Relaxed surfaces of Nb6Si5 (Ibam)

Miller indices refer to the conventional cell with roughly a = 7.9 Å, b = 16.8 Å, c = 5.2 Å. A slab's termination, or an adsorbate's site, needn't be the most stable one. Unless it was free, the lattice is the bulk crystal's, which may come from another functional.

A (001) slab with Nb2Si7 beyond the crystal's formula (Nb44Si42), relaxed in r2SCAN:
86
Lattice="7.9278 0 0 0 16.7851 0 0 0 25.1695" pbc="T T F"
Si 0 0 7.666
Si 3.964 8.393 7.666
Si 4.621 1.038 8.753
Si 1.533 3.596 8.811
Si 5.497 4.797 8.811
Si 0.657 7.355 8.753
Si 7.271 9.431 8.753
Si 2.431 11.988 8.811
Si 6.394 13.19 8.811
Si 3.307 15.747 8.753
Nb 1.968 1.073 8.876
Nb 5.931 7.319 8.876
Nb 1.996 9.466 8.876
Nb 5.96 15.712 8.876
Nb 6.996 2.275 8.957
Nb 3.032 6.118 8.957
Nb 4.896 10.667 8.957
Nb 0.932 14.51 8.957
Nb 3.89 3.164 9.816
Nb 7.854 5.229 9.816
Nb 0.074 11.556 9.816
Nb 4.038 13.622 9.816
Si 0 0 10.107
Si 3.964 8.393 10.107
Si 6.274 3.633 11.232
Si 2.31 4.759 11.232
Si 5.617 12.026 11.232
Si 1.654 13.152 11.232
Si 3.3 1.075 11.291
Nb 5.912 1.082 11.312
Nb 0.903 2.371 11.293
Nb 4.867 6.022 11.293
Nb 1.948 7.311 11.312
Si 7.264 7.318 11.291
Si 0.664 9.468 11.291
Nb 5.98 9.475 11.312
Nb 3.061 10.764 11.293
Nb 7.025 14.414 11.293
Nb 2.016 15.703 11.312
Si 4.628 15.71 11.291
Si 0 0 12.585
Nb 3.964 3.208 12.585
Nb 0 5.185 12.585
Si 3.964 8.393 12.585
Nb 0 11.6 12.585
Nb 3.964 13.577 12.585
Nb 2.016 1.082 13.857
Si 4.628 1.075 13.879
Nb 7.025 2.371 13.876
Si 1.654 3.633 13.938
Si 5.617 4.759 13.938
Nb 3.061 6.022 13.876
Si 0.664 7.318 13.879
Nb 5.98 7.311 13.857
Nb 1.948 9.475 13.857
Si 7.264 9.468 13.879
Nb 4.867 10.764 13.876
Si 2.31 12.026 13.938
Si 6.274 13.152 13.938
Nb 0.903 14.414 13.876
Si 3.3 15.71 13.879
Nb 5.912 15.703 13.857
Si 0 0 15.062
Si 3.964 8.393 15.062
Nb 4.038 3.164 15.354
Nb 0.074 5.229 15.354
Nb 7.854 11.556 15.354
Nb 3.89 13.622 15.354
Nb 0.932 2.275 16.212
Nb 4.896 6.118 16.212
Nb 3.032 10.667 16.212
Nb 6.996 14.51 16.212
Nb 5.96 1.073 16.293
Nb 1.996 7.319 16.293
Nb 5.931 9.466 16.293
Nb 1.968 15.712 16.293
Si 3.307 1.038 16.416
Si 6.394 3.596 16.359
Si 2.431 4.797 16.359
Si 7.271 7.355 16.416
Si 0.657 9.431 16.416
Si 5.497 11.988 16.359
Si 1.533 13.19 16.359
Si 4.621 15.747 16.416
Si 0 0 17.503
Si 3.964 8.393 17.503

A (001) slab with Nb2Si5 beyond the crystal's formula (Nb56Si50), relaxed in r2SCAN:
106
Lattice="7.9278 0 0 0 16.7851 0 0 0 27.7669" pbc="T T F"
Si 0 0 7.679
Si 0.689 7.342 8.65
Si 7.239 9.443 8.65
Si 4.609 1.041 8.759
Si 1.492 3.582 8.82
Si 5.467 4.809 8.767
Si 2.46 11.976 8.767
Si 6.436 13.203 8.82
Si 3.319 15.744 8.759
Nb 1.959 1.069 8.882
Nb 5.932 7.319 8.919
Nb 1.995 9.466 8.919
Nb 5.969 15.716 8.882
Nb 6.984 2.267 8.957
Nb 0.943 14.518 8.957
Nb 3.021 6.034 9.06
Nb 4.907 10.751 9.06
Nb 3.86 3.177 9.808
Nb 7.815 5.254 9.788
Nb 0.112 11.531 9.788
Nb 4.068 13.608 9.808
Si 3.964 8.393 10.007
Si 0 0 10.133
Si 6.263 3.637 11.219
Si 1.665 13.148 11.219
Si 3.295 1.064 11.291
Nb 5.913 1.085 11.349
Nb 0.903 2.367 11.315
Si 2.289 4.743 11.277
Nb 4.863 6.037 11.307
Nb 1.953 7.305 11.335
Si 7.256 7.324 11.278
Si 0.671 9.461 11.278
Nb 5.975 9.48 11.335
Nb 3.065 10.748 11.307
Si 5.639 12.042 11.277
Nb 7.025 14.418 11.315
Nb 2.015 15.7 11.349
Si 4.633 15.721 11.291
Si 0 0 12.621
Nb 3.957 3.19 12.56
Nb 7.905 5.194 12.558
Si 3.964 8.393 12.595
Nb 0.022 11.591 12.558
Nb 3.97 13.595 12.56
Nb 2 1.071 13.883
Si 4.631 1.061 13.883
Nb 7.015 2.376 13.883
Si 1.601 3.593 13.883
Si 5.562 4.803 13.883
Nb 3.043 6.007 13.883
Si 0.662 7.319 13.883
Nb 5.964 7.332 13.883
Nb 1.964 9.453 13.883
Si 7.265 9.466 13.883
Nb 4.884 10.778 13.883
Si 2.366 11.982 13.883
Si 6.327 13.192 13.883
Nb 0.913 14.409 13.883
Si 3.297 15.724 13.883
Nb 5.927 15.714 13.883
Si 0 0 15.146
Nb 3.957 3.19 15.207
Nb 7.905 5.194 15.209
Si 3.964 8.393 15.172
Nb 0.022 11.591 15.209
Nb 3.97 13.595 15.207
Nb 5.913 1.085 16.418
Nb 1.953 7.305 16.432
Nb 5.975 9.48 16.432
Nb 2.015 15.7 16.418
Si 3.295 1.064 16.476
Nb 0.903 2.367 16.451
Si 6.263 3.637 16.548
Si 2.289 4.743 16.49
Nb 4.863 6.037 16.46
Si 7.256 7.324 16.489
Si 0.671 9.461 16.489
Nb 3.065 10.748 16.46
Si 5.639 12.042 16.49
Si 1.665 13.148 16.548
Nb 7.025 14.418 16.451
Si 4.633 15.721 16.476
Si 0 0 17.634
Si 3.964 8.393 17.76
Nb 3.86 3.177 17.959
Nb 7.815 5.254 17.979
Nb 0.112 11.531 17.979
Nb 4.068 13.608 17.959
Nb 3.021 6.034 18.707
Nb 4.907 10.751 18.707
Nb 6.984 2.267 18.81
Nb 5.932 7.319 18.848
Nb 1.995 9.466 18.848
Nb 0.943 14.518 18.81
Nb 1.959 1.069 18.885
Si 1.492 3.582 18.947
Si 6.436 13.203 18.947
Nb 5.969 15.716 18.885
Si 4.609 1.041 19.008
Si 5.467 4.809 19
Si 2.46 11.976 19
Si 3.319 15.744 19.008
Si 0.689 7.342 19.117
Si 7.239 9.443 19.117
Si 0 0 20.088

A (001) slab with Nb2Si9 beyond the crystal's formula (Nb44Si44), relaxed in r2SCAN:
88
Lattice="7.9278 0 0 0 16.7851 0 0 0 27.7669" pbc="T T F"
Si 0.587 4.44 8.636
Si 0.03 -0.001 8.957
Si 3.936 8.371 8.968
Si 0.639 9.415 10.048
Si 4.651 15.747 10.044
Si 3.352 1.026 10.058
Nb 1.008 2.34 10.144
Si 6.448 3.615 10.058
Si 2.463 4.757 10.105
Nb 1.952 7.272 10.135
Si 7.233 7.368 10.109
Si 5.489 11.981 10.102
Si 1.543 13.184 10.114
Nb 5.995 1.08 10.161
Nb 5.902 9.456 10.173
Nb 3.012 10.658 10.245
Nb 1.992 15.713 10.168
Nb 4.904 6.113 10.266
Nb 7.022 14.516 10.251
Nb 4.086 3.157 11.115
Nb 7.848 11.551 11.106
Nb 3.9 13.627 11.113
Nb 0.049 5.256 11.196
Si 0.036 0.027 11.394
Si 3.924 8.375 11.404
Si 1.665 3.617 12.47
Si 2.305 12.032 12.518
Si 6.274 13.146 12.528
Nb 2.042 1.07 12.636
Si 4.651 1.066 12.587
Nb 7.04 2.388 12.564
Si 5.601 4.781 12.576
Nb 3.041 6.016 12.602
Si 0.645 7.348 12.623
Nb 5.956 7.324 12.644
Nb 1.934 9.487 12.627
Si 7.244 9.474 12.587
Nb 4.849 10.754 12.588
Nb 0.898 14.416 12.594
Si 3.318 15.709 12.585
Nb 5.941 15.698 12.609
Si 0.021 -0.001 13.876
Nb 3.947 3.212 13.866
Nb 0.017 5.18 13.901
Si 3.943 8.393 13.891
Nb 7.927 11.598 13.884
Nb 3.965 13.579 13.883
Si 3.319 1.045 15.144
Nb 5.935 1.068 15.123
Nb 1.922 7.322 15.131
Nb 2.03 15.691 15.14
Nb 0.923 2.376 15.165
Si 6.291 3.612 15.191
Nb 4.852 6.005 15.203
Si 7.24 7.327 15.18
Si 0.645 9.469 15.182
Nb 5.951 9.48 15.158
Nb 3.065 10.762 15.173
Si 5.617 12.031 15.239
Si 1.659 13.145 15.249
Nb 7.043 14.424 15.179
Si 4.648 15.704 15.18
Si 2.299 4.776 15.297
Si 0.04 0.018 16.363
Si 3.928 8.366 16.373
Nb 3.915 3.137 16.571
Nb 7.806 5.236 16.652
Nb 0.064 11.551 16.654
Nb 4.044 13.626 16.661
Nb 6.987 2.279 17.501
Nb 4.869 10.661 17.516
Nb 0.952 14.519 17.522
Nb 2.012 1.12 17.632
Nb 2.956 6.053 17.623
Nb 5.897 7.313 17.606
Nb 1.972 9.465 17.599
Nb 5.989 15.721 17.594
Si 4.659 1.025 17.658
Si 1.501 3.636 17.662
Si 5.443 4.777 17.709
Si 0.612 7.367 17.708
Si 7.241 9.431 17.723
Si 2.421 11.993 17.653
Si 6.403 13.197 17.665
Si 3.325 15.762 17.719
Si 0.028 0.022 18.799
Si 3.934 8.394 18.81
Si 3.377 3.953 19.131

A (001) slab with Si7 beyond the crystal's formula (Nb54Si52), relaxed in r2SCAN:
106
Lattice="7.9278 0 0 0 16.7851 0 0 0 27.7669" pbc="T T F"
Si 4.008 8.455 7.667
Si 0.008 16.759 7.704
Si 0.652 9.486 8.73
Si 3.236 1.025 8.793
Si 2.575 4.997 8.759
Nb 2.026 7.42 8.832
Si 7.313 7.372 8.797
Si 5.483 11.992 8.846
Si 1.523 13.158 8.83
Si 4.627 15.781 8.799
Nb 5.944 1.089 8.857
Si 6.242 3.703 8.871
Nb 4.942 6.182 8.941
Nb 5.948 9.482 8.906
Nb 1.952 15.66 8.927
Nb 3.038 10.68 8.974
Nb 6.998 14.5 8.997
Nb 0.148 5.207 9.746
Nb 3.936 3.192 9.812
Nb 3.882 13.636 9.828
Nb 7.834 11.563 9.858
Si 0.001 0.071 10.095
Si 3.982 8.408 10.138
Si 4.629 1.075 11.244
Si 5.609 4.764 11.196
Si 0.674 7.328 11.228
Nb 7.008 2.376 11.255
Si 1.619 3.588 11.258
Nb 3.057 6.038 11.321
Nb 5.994 7.31 11.345
Nb 1.956 9.48 11.336
Si 7.268 9.462 11.323
Nb 4.867 10.758 11.328
Si 2.299 12.033 11.259
Si 6.264 13.149 11.272
Nb 0.875 14.417 11.328
Si 3.287 15.718 11.325
Nb 2.004 1.06 11.367
Nb 5.908 15.693 11.378
Nb 3.966 3.213 12.541
Nb 0.009 5.206 12.501
Si 3.966 8.387 12.623
Nb 7.917 11.593 12.6
Nb 3.952 13.59 12.58
Si 7.921 16.769 12.629
Si 3.289 1.073 13.846
Si 6.332 3.594 13.83
Si 2.361 4.808 13.846
Nb 5.914 1.073 13.865
Nb 0.926 2.407 13.856
Nb 4.892 5.995 13.883
Nb 1.957 7.326 13.882
Si 7.257 7.327 13.871
Si 0.671 9.458 13.896
Nb 5.971 9.459 13.885
Nb 3.036 10.79 13.884
Si 5.566 11.977 13.921
Si 1.596 13.191 13.937
Nb 7.002 14.378 13.911
Nb 2.013 15.712 13.902
Si 4.638 15.712 13.921
Si 0.006 0.017 15.138
Si 3.962 8.399 15.144
Nb 3.976 3.195 15.187
Nb 0.011 5.192 15.167
Nb 3.961 13.572 15.226
Nb 7.919 11.579 15.266
Nb 2.02 1.092 16.389
Si 4.641 1.067 16.442
Nb 7.053 2.368 16.439
Nb 3.06 6.027 16.439
Si 0.659 7.323 16.444
Nb 5.972 7.305 16.43
Nb 1.934 9.476 16.422
Nb 4.87 10.747 16.446
Nb 5.924 15.725 16.4
Si 1.664 3.636 16.495
Si 5.629 4.752 16.508
Si 7.253 9.457 16.539
Si 6.308 13.197 16.509
Nb 0.919 14.409 16.512
Si 3.299 15.71 16.523
Si 2.319 12.021 16.57
Si 3.946 8.377 17.629
Si 7.926 16.715 17.672
Nb 4.046 3.149 17.939
Nb 0.094 5.222 17.909
Nb 7.779 11.579 18.021
Nb 3.991 13.593 17.955
Nb 5.976 1.125 18.84
Nb 0.93 2.285 18.77
Nb 4.89 6.105 18.793
Nb 2.986 10.603 18.826
Si 6.405 3.627 18.937
Si 2.445 4.793 18.921
Nb 1.98 7.303 18.861
Nb 5.901 9.365 18.934
Si 1.685 13.082 18.896
Nb 1.984 15.696 18.91
Si 3.301 1.004 18.968
Si 7.276 7.299 19.037
Si 0.615 9.413 18.97
Si 5.353 11.789 19.008
Si 4.692 15.76 18.974
Si 7.92 0.026 20.063
Si 3.92 8.33 20.1

A (001) slab with Nb2Si3 beyond the crystal's formula (Nb56Si48), relaxed in r2SCAN:
104
Lattice="7.9278 0 0 0 16.7851 0 0 0 25.1695" pbc="T T F"
Si 4.642 1.048 7.358
Si 0.678 7.345 7.358
Si 7.25 9.441 7.358
Si 3.286 15.737 7.358
Si 1.482 3.575 7.47
Si 5.445 4.817 7.47
Si 2.482 11.968 7.47
Si 6.446 13.21 7.47
Nb 1.964 1.074 7.622
Nb 5.928 7.319 7.622
Nb 2 9.466 7.622
Nb 5.964 15.711 7.622
Nb 6.961 2.367 7.759
Nb 2.997 6.025 7.759
Nb 4.931 10.76 7.759
Nb 0.967 14.418 7.759
Nb 3.841 3.152 8.493
Nb 7.804 5.241 8.493
Nb 0.123 11.544 8.493
Nb 4.087 13.633 8.493
Si 0 0 8.713
Si 3.964 8.393 8.713
Si 3.289 1.065 9.974
Nb 5.915 1.089 10.046
Nb 0.894 2.349 10.014
Si 6.247 3.654 9.976
Si 2.283 4.739 9.976
Nb 4.858 6.044 10.014
Nb 1.951 7.303 10.046
Si 7.253 7.327 9.974
Si 0.674 9.458 9.974
Nb 5.976 9.482 10.046
Nb 3.07 10.741 10.014
Si 5.645 12.046 9.976
Si 1.681 13.131 9.976
Nb 7.034 14.436 10.014
Nb 2.012 15.696 10.046
Si 4.638 15.72 9.974
Si 0 0 11.297
Nb 3.945 3.187 11.265
Nb 7.908 5.206 11.265
Si 3.964 8.393 11.297
Nb 0.019 11.579 11.265
Nb 3.983 13.599 11.265
Nb 1.997 1.066 12.585
Si 4.627 1.066 12.585
Nb 7.01 2.371 12.585
Si 1.598 3.597 12.585
Si 5.562 4.796 12.585
Nb 3.046 6.021 12.585
Si 0.663 7.327 12.585
Nb 5.961 7.326 12.585
Nb 1.966 9.459 12.585
Si 7.265 9.459 12.585
Nb 4.882 10.764 12.585
Si 2.366 11.989 12.585
Si 6.33 13.188 12.585
Nb 0.918 14.414 12.585
Si 3.301 15.719 12.585
Nb 5.93 15.719 12.585
Si 0 0 13.873
Nb 3.945 3.187 13.905
Nb 7.908 5.206 13.905
Si 3.964 8.393 13.873
Nb 0.019 11.579 13.905
Nb 3.983 13.599 13.905
Nb 5.915 1.089 15.123
Nb 1.951 7.303 15.123
Nb 5.976 9.482 15.123
Nb 2.012 15.696 15.123
Si 3.289 1.065 15.196
Nb 0.894 2.349 15.155
Si 6.247 3.654 15.193
Si 2.283 4.739 15.193
Nb 4.858 6.044 15.155
Si 7.253 7.327 15.196
Si 0.674 9.458 15.196
Nb 3.07 10.741 15.155
Si 5.645 12.046 15.193
Si 1.681 13.131 15.193
Nb 7.034 14.436 15.155
Si 4.638 15.72 15.196
Si 0 0 16.456
Si 3.964 8.393 16.456
Nb 3.841 3.152 16.677
Nb 7.804 5.241 16.677
Nb 0.123 11.544 16.677
Nb 4.087 13.633 16.677
Nb 6.961 2.367 17.411
Nb 2.997 6.025 17.411
Nb 4.931 10.76 17.411
Nb 0.967 14.418 17.411
Nb 1.964 1.074 17.548
Nb 5.928 7.319 17.548
Nb 2 9.466 17.548
Nb 5.964 15.711 17.548
Si 1.482 3.575 17.7
Si 5.445 4.817 17.7
Si 2.482 11.968 17.7
Si 6.446 13.21 17.7
Si 4.642 1.048 17.811
Si 0.678 7.345 17.811
Si 7.25 9.441 17.811
Si 3.286 15.737 17.811

A (001) slab with Si5 beyond the crystal's formula (Nb54Si50), relaxed in r2SCAN:
104
Lattice="7.9278 0 0 0 16.7851 0 0 0 27.7669" pbc="T T F"
Si 0.036 0.076 7.674
Si 4.609 1.102 8.738
Si 0.744 7.382 8.722
Si 5.476 4.796 8.782
Si 7.274 9.395 8.805
Si 2.295 12.114 8.837
Si 6.531 13.384 8.775
Si 3.343 15.778 8.784
Nb 5.987 15.816 8.839
Nb 1.98 1.105 8.906
Si 1.506 3.611 8.865
Nb 2.003 9.543 8.93
Nb 0.97 14.584 8.945
Nb 6.991 2.303 8.974
Nb 5.966 7.274 8.998
Nb 3.042 6.062 9.085
Nb 7.823 5.275 9.829
Nb 0.003 11.578 9.794
Nb 4.107 13.623 9.753
Nb 3.87 3.193 9.857
Si 3.948 8.367 10.033
Si 0.017 0.03 10.139
Nb 3.039 10.742 11.244
Si 5.598 11.993 11.234
Si 1.654 13.159 11.195
Si 4.639 15.728 11.241
Si 3.308 1.077 11.315
Nb 5.92 1.089 11.345
Nb 0.91 2.364 11.347
Si 6.275 3.638 11.261
Si 2.293 4.743 11.313
Nb 4.847 6.009 11.346
Nb 5.945 9.444 11.292
Si 0.652 9.462 11.253
Nb 7.03 14.449 11.318
Nb 2.03 15.708 11.341
Nb 1.937 7.292 11.385
Si 7.248 7.328 11.35
Nb 0.002 11.606 12.528
Nb 3.976 13.594 12.5
Si 0.005 -0.001 12.624
Nb 3.967 3.195 12.607
Nb 7.914 5.193 12.597
Si 3.964 8.38 12.608
Si 7.257 9.467 13.831
Nb 4.893 10.795 13.849
Si 2.366 11.982 13.82
Si 6.321 13.199 13.843
Nb 2.006 1.066 13.894
Si 4.632 1.064 13.91
Nb 7 2.393 13.89
Si 1.607 3.586 13.924
Si 5.562 4.803 13.947
Nb 3.035 5.99 13.918
Si 0.671 7.318 13.936
Nb 5.972 7.329 13.904
Nb 1.955 9.456 13.863
Nb 0.928 14.392 13.877
Si 3.296 15.722 13.857
Nb 5.921 15.719 13.873
Si 7.923 0.001 15.142
Nb 7.926 5.179 15.239
Si 3.963 8.405 15.159
Nb 0.014 11.592 15.17
Nb 3.961 13.59 15.16
Nb 3.952 3.191 15.267
Nb 5.898 1.077 16.426
Nb 0.897 2.336 16.449
Si 0.68 9.457 16.417
Nb 5.991 9.493 16.382
Nb 3.081 10.776 16.421
Nb 7.017 14.421 16.42
Nb 2.007 15.696 16.422
Si 3.289 1.058 16.526
Si 2.33 4.792 16.533
Nb 4.889 6.043 16.523
Nb 1.982 7.341 16.474
Si 7.276 7.323 16.514
Si 5.635 12.043 16.454
Si 1.653 13.148 16.506
Si 4.62 15.708 16.452
Si 6.274 3.626 16.572
Si 7.911 16.755 17.628
Si 3.979 8.418 17.733
Nb 0.105 11.51 17.938
Nb 4.058 13.592 17.909
Nb 3.821 3.162 18.014
Nb 7.924 5.207 17.973
Nb 4.886 10.723 18.682
Nb 6.957 2.202 18.822
Nb 5.925 7.242 18.836
Nb 1.962 9.512 18.769
Nb 0.937 14.482 18.793
Nb 1.94 0.969 18.928
Si 5.633 4.671 18.93
Si 6.421 13.174 18.902
Nb 5.948 15.68 18.861
Si 4.584 1.007 18.983
Si 1.397 3.401 18.992
Si 0.654 7.39 18.962
Si 7.184 9.404 19.045
Si 2.452 11.989 18.985
Si 3.318 15.683 19.029
Si 7.892 16.709 20.093
